Relaxed structures: P-3m1 MgCl2(0001) on P42/mmc PtS(110)

8 cells of MgCl2(0001) on 3 of PtS(110), with [1-100] along [001]; the film is strained by +2.0% and −2.2% in the plane and +0.0% along its normal. The learned potential PET-MAD placed the film on the substrate, for up to three pairs of terminations. DFT then relaxed up to 6 Å on each side of the interface, with the rest of the substrate held and the rest of the film rigid, and the same atoms of each slab alone.

The interface (64 Cl, 32 Mg, 54 Pt and 54 S atoms), relaxed in r2SCAN+rVV10:
204
Lattice="0 6.1213 0 -14.7493 0 0 0 0 57.6" pbc="T T F"
Pt -11.448 5.683 7.114
Pt -6.532 5.683 7.114
Pt -1.615 5.683 7.114
S -10.036 1.291 7.182
S -5.12 1.291 7.182
S -0.203 1.291 7.182
S -14.565 4.382 7.191
S -9.649 4.382 7.191
S -4.732 4.382 7.191
Pt -11.001 2.947 8.443
Pt -6.084 2.947 8.443
Pt -1.168 2.947 8.443
Pt -13.614 6.05 8.55
Pt -8.697 6.05 8.55
Pt -3.781 6.05 8.55
S -12.332 1.514 9.721
S -7.416 1.514 9.721
S -2.499 1.514 9.721
S -12.24 4.539 9.739
S -7.324 4.539 9.739
S -2.407 4.539 9.739
Pt -11.043 6.115 10.926
Pt -6.127 6.115 10.926
Pt -1.21 6.115 10.926
Pt -13.502 3.052 10.967
Pt -8.586 3.052 10.967
Pt -3.67 3.052 10.967
S -9.833 1.53 12.17
S -4.916 1.53 12.17
S 0 1.53 12.17
S -9.833 4.591 12.17
S -4.916 4.591 12.17
S 0 4.591 12.17
Pt -13.52 0 13.399
Pt -8.604 0 13.399
Pt -3.687 0 13.399
Pt -11.062 3.061 13.399
Pt -6.146 3.061 13.399
Pt -1.229 3.061 13.399
S -12.291 1.53 14.629
S -7.375 1.53 14.629
S -2.458 1.53 14.629
S -12.291 4.591 14.629
S -7.375 4.591 14.629
S -2.458 4.591 14.629
Pt -11.062 0 15.858
Pt -6.146 0 15.858
Pt -1.229 0 15.858
Pt -13.52 3.061 15.858
Pt -8.604 3.061 15.858
Pt -3.687 3.061 15.858
S -9.833 1.53 17.087
S -4.916 1.53 17.087
S 0 1.53 17.087
S -9.833 4.591 17.087
S -4.916 4.591 17.087
S 0 4.591 17.087
Pt -13.52 0 18.316
Pt -8.604 0 18.316
Pt -3.687 0 18.316
Pt -11.062 3.061 18.316
Pt -6.146 3.061 18.316
Pt -1.229 3.061 18.316
S -12.291 1.53 19.545
S -7.375 1.53 19.545
S -2.458 1.53 19.545
S -12.291 4.591 19.545
S -7.375 4.591 19.545
S -2.458 4.591 19.545
Pt -11.062 0 20.774
Pt -6.146 0 20.774
Pt -1.229 0 20.774
Pt -13.52 3.061 20.774
Pt -8.604 3.061 20.774
Pt -3.687 3.061 20.774
S -9.833 1.53 22.003
S -4.916 1.53 22.003
S 0 1.53 22.003
S -9.833 4.591 22.003
S -4.916 4.591 22.003
S 0 4.591 22.003
Pt -11.058 3.058 23.239
Pt -6.142 3.059 23.238
Pt -1.23 3.058 23.238
Pt -13.5 6.115 23.223
Pt -8.582 6.117 23.218
Pt -3.67 6.117 23.221
S -12.24 1.483 24.445
S -7.33 1.489 24.442
S -2.418 1.486 24.446
S -12.333 4.581 24.468
S -7.415 4.585 24.463
S -2.504 4.582 24.464
Pt -13.624 3.004 25.637
Pt -8.713 3.007 25.629
Pt -3.807 3.014 25.637
Pt -10.962 6.006 25.737
Pt -6.057 6.023 25.739
Pt -1.133 6.008 25.733
S -14.582 1.357 27
S -9.647 1.354 26.995
S -4.774 1.379 27.012
S -10.034 4.35 27.014
S -5.115 4.375 27.014
S -0.204 4.354 27.009
Pt -11.456 2.644 27.078
Pt -6.563 2.694 27.105
Pt -1.638 2.656 27.058
Cl -6.477 0.066 30.204
Cl -8.339 3.127 30.216
Cl -13.857 0.057 30.343
Cl -10.207 0.064 30.276
Cl -2.758 0.061 30.275
Cl -12.052 3.127 30.322
Cl -4.589 3.13 30.275
Cl -0.932 3.13 30.369
Mg -8.325 1.075 31.592
Mg -4.629 1.074 31.613
Mg -10.17 4.136 31.638
Mg -6.477 4.136 31.584
Mg -12.017 1.076 31.696
Mg -0.949 1.075 31.709
Mg -13.856 4.144 31.74
Mg -2.789 4.144 31.689
Cl -10.139 2.091 33.012
Cl -6.489 2.089 32.965
Cl -2.817 2.08 33.048
Cl -8.307 5.149 32.973
Cl -4.662 5.159 32.999
Cl -13.847 2.081 33.092
Cl -11.985 5.147 33.067
Cl -0.965 5.157 33.089
Cl -12.011 3.053 36.125
Cl -8.324 3.053 36.125
Cl -4.636 3.053 36.125
Cl -0.949 3.053 36.125
Cl -13.855 6.114 36.125
Cl -10.168 6.114 36.125
Cl -6.48 6.114 36.125
Cl -2.793 6.114 36.125
Mg -12.011 1.003 37.491
Mg -8.324 1.003 37.491
Mg -4.636 1.003 37.491
Mg -0.949 1.003 37.491
Mg -13.855 4.063 37.491
Mg -10.168 4.063 37.491
Mg -6.48 4.063 37.491
Mg -2.793 4.063 37.491
Cl -13.855 2.013 38.857
Cl -10.167 2.013 38.857
Cl -6.48 2.013 38.857
Cl -2.793 2.013 38.857
Cl -12.011 5.074 38.857
Cl -8.324 5.074 38.857
Cl -4.636 5.074 38.857
Cl -0.949 5.074 38.857
Cl -12.011 3.053 41.969
Cl -8.324 3.053 41.969
Cl -4.636 3.053 41.969
Cl -0.949 3.053 41.969
Cl -13.855 6.114 41.969
Cl -10.168 6.114 41.969
Cl -6.48 6.114 41.969
Cl -2.793 6.114 41.969
Mg -12.011 1.003 43.335
Mg -8.324 1.003 43.335
Mg -4.636 1.003 43.335
Mg -0.949 1.003 43.335
Mg -13.855 4.063 43.335
Mg -10.168 4.063 43.335
Mg -6.48 4.063 43.335
Mg -2.793 4.063 43.335
Cl -13.855 2.013 44.701
Cl -10.167 2.013 44.701
Cl -6.48 2.013 44.701
Cl -2.793 2.013 44.701
Cl -12.011 5.074 44.701
Cl -8.324 5.074 44.701
Cl -4.636 5.074 44.701
Cl -0.949 5.074 44.701
Cl -12.016 2.978 47.771
Cl -8.329 2.978 47.771
Cl -4.642 2.978 47.771
Cl -0.954 2.978 47.771
Cl -13.86 6.038 47.771
Cl -10.173 6.038 47.771
Cl -6.485 6.038 47.771
Cl -2.798 6.038 47.771
Mg -12.018 0.928 49.137
Mg -8.331 0.928 49.137
Mg -4.644 0.928 49.137
Mg -0.956 0.928 49.137
Mg -13.862 3.989 49.137
Mg -10.175 3.989 49.137
Mg -6.487 3.989 49.137
Mg -2.8 3.989 49.137
Cl -13.86 1.938 50.513
Cl -10.172 1.938 50.513
Cl -6.485 1.938 50.513
Cl -2.798 1.938 50.513
Cl -12.016 4.999 50.513
Cl -8.329 4.999 50.513
Cl -4.641 4.999 50.513
Cl -0.954 4.999 50.513

The strained slab of P-3m1 MgCl2(0001) alone (64 Cl and 32 Mg atoms), relaxed in r2SCAN+rVV10:
96
Lattice="0 6.1213 0 -14.7493 0 0 0 0 33.6" pbc="T T F"
Cl -13.856 0.104 6.694
Cl -10.171 0.105 6.691
Cl -6.482 0.104 6.693
Cl -2.796 0.104 6.692
Cl -12.012 3.165 6.691
Cl -8.325 3.166 6.695
Cl -4.639 3.165 6.692
Cl -0.952 3.166 6.694
Mg -12.015 1.118 8.07
Mg -8.328 1.117 8.07
Mg -4.64 1.117 8.071
Mg -0.953 1.117 8.071
Mg -13.857 4.177 8.072
Mg -10.17 4.179 8.071
Mg -6.483 4.178 8.071
Mg -2.796 4.178 8.071
Cl -13.858 2.125 9.438
Cl -10.166 2.128 9.44
Cl -6.482 2.124 9.436
Cl -2.795 2.125 9.438
Cl -12.013 5.187 9.439
Cl -8.325 5.186 9.439
Cl -4.639 5.187 9.439
Cl -0.95 5.186 9.438
Cl -13.851 0.011 12.522
Cl -10.164 0.011 12.522
Cl -6.477 0.011 12.522
Cl -2.789 0.011 12.522
Cl -12.008 3.072 12.522
Cl -8.32 3.072 12.522
Cl -4.633 3.072 12.522
Cl -0.946 3.072 12.522
Mg -12.008 1.022 13.888
Mg -8.32 1.022 13.888
Mg -4.633 1.022 13.888
Mg -0.946 1.022 13.888
Mg -13.851 4.082 13.888
Mg -10.164 4.082 13.888
Mg -6.477 4.082 13.888
Mg -2.789 4.082 13.888
Cl -13.851 2.032 15.254
Cl -10.164 2.032 15.254
Cl -6.476 2.032 15.254
Cl -2.789 2.032 15.254
Cl -12.007 5.092 15.254
Cl -8.32 5.092 15.254
Cl -4.633 5.092 15.254
Cl -0.945 5.092 15.254
Cl -13.851 0.011 18.366
Cl -10.164 0.011 18.366
Cl -6.477 0.011 18.366
Cl -2.789 0.011 18.366
Cl -12.008 3.072 18.366
Cl -8.32 3.072 18.366
Cl -4.633 3.072 18.366
Cl -0.946 3.072 18.366
Mg -12.008 1.022 19.732
Mg -8.32 1.022 19.732
Mg -4.633 1.022 19.732
Mg -0.946 1.022 19.732
Mg -13.851 4.082 19.732
Mg -10.164 4.082 19.732
Mg -6.477 4.082 19.732
Mg -2.789 4.082 19.732
Cl -13.851 2.032 21.098
Cl -10.164 2.032 21.098
Cl -6.476 2.032 21.098
Cl -2.789 2.032 21.098
Cl -12.007 5.092 21.098
Cl -8.32 5.092 21.098
Cl -4.633 5.092 21.098
Cl -0.945 5.092 21.098
Cl -12.012 2.996 24.168
Cl -8.325 2.996 24.168
Cl -4.638 2.996 24.168
Cl -0.951 2.996 24.168
Cl -13.856 6.057 24.168
Cl -10.169 6.057 24.168
Cl -6.482 6.057 24.168
Cl -2.794 6.057 24.168
Mg -12.015 0.947 25.534
Mg -8.327 0.947 25.534
Mg -4.64 0.947 25.534
Mg -0.953 0.947 25.534
Mg -13.858 4.008 25.534
Mg -10.171 4.008 25.534
Mg -6.484 4.008 25.534
Mg -2.796 4.008 25.534
Cl -13.856 1.957 26.909
Cl -10.169 1.957 26.909
Cl -6.481 1.957 26.909
Cl -2.794 1.957 26.909
Cl -12.012 5.017 26.909
Cl -8.325 5.017 26.909
Cl -4.638 5.017 26.909
Cl -0.95 5.017 26.909
